Relaxed point defects in Ti4TaC4 (I4/m)

Each is one defect in a periodic cell, named by the atoms that it adds and removes. Nearby atoms may have rearranged, and its site needn't be the most stable one. Unless it was free, the lattice is the bulk crystal's, which may come from another functional.

One interstitial Fe atom (C32FeTa8Ti32, net moment 2.7 μB), relaxed in r2SCAN with the lattice free:
73
Lattice="-6.9543 6.9543 0 6.9543 6.9543 0 0 -6.9543 -8.6223" pbc="T T T"
C -1.39 -2.792 -6.454
Ti 0.783 -2.191 -6.462
C 2.8 -1.412 -6.466
Ti -2.193 -0.779 -6.471
Ti -4.765 0.776 -6.462
Ti 2.198 0.77 -6.471
C -2.795 1.404 -6.466
C 4.169 1.388 -6.454
Ti -0.778 2.182 -6.462
Ti 6.182 2.191 -6.471
C -5.544 2.793 -6.466
C 1.395 2.783 -6.454
C -1.406 4.152 -6.466
Ti 0.777 4.754 -6.471
C 2.79 5.557 -6.454
Ti -2.184 6.169 -6.462
Ta -3.475 3.473 -6.395
Ta 3.48 3.473 -6.174
C 0.692 -2.068 -4.313
C -2.061 -0.694 -4.319
Ta 0.002 -0.004 -4.316
C 2.065 0.685 -4.319
Ti -2.695 1.262 -4.321
Ti 4.259 1.262 -4.311
C -0.687 2.059 -4.313
Ti -5.686 2.693 -4.321
Ti 1.269 2.693 -4.311
Ti -1.264 4.253 -4.321
Ti 5.69 4.253 -4.311
C 0.692 4.887 -4.319
Ti -4.255 5.684 -4.321
Ti 2.7 5.684 -4.311
C -2.061 6.26 -4.313
Ta 0.002 6.95 -4.316
C 2.065 7.639 -4.313
C -0.687 9.013 -4.319
Ta -3.475 3.473 -2.458
Ti 2.189 0.776 -2.17
C -2.785 1.388 -2.178
Ti -0.772 2.191 -2.161
C 1.41 2.793 -2.166
Ta 3.48 3.473 -2.237
C -1.39 4.162 -2.178
C 5.549 4.152 -2.166
Ti -6.177 4.754 -2.161
Ti 0.783 4.763 -2.17
C 2.8 5.542 -2.166
C -4.164 5.557 -2.178
Ti -2.193 6.175 -2.161
Ti 4.77 6.169 -2.17
Ti 2.198 7.725 -2.161
C -2.795 8.358 -2.166
Ti -0.778 9.137 -2.17
C 1.395 9.737 -2.178
C -0.668 2.07 -0.005
Ti 1.3 2.713 -0.005
Fe -3.475 3.473 -0.005
Ti -1.19 4.274 -0.005
C 0.732 4.89 -0.005
Ti 2.72 5.652 -0.005
Ti -4.276 5.757 -0.005
C 4.897 6.221 -0.005
C -2.072 6.279 -0.005
Ta -6.952 6.95 -0.005
Ta 0.002 6.95 -0.005
C 2.077 7.621 -0.005
C -4.892 7.679 -0.005
Ti 4.281 8.143 -0.005
Ti -2.715 8.247 -0.005
C -0.727 9.009 -0.005
Ti 1.195 9.625 -0.005
Ti -1.295 11.186 -0.005
C 0.673 11.83 -0.005
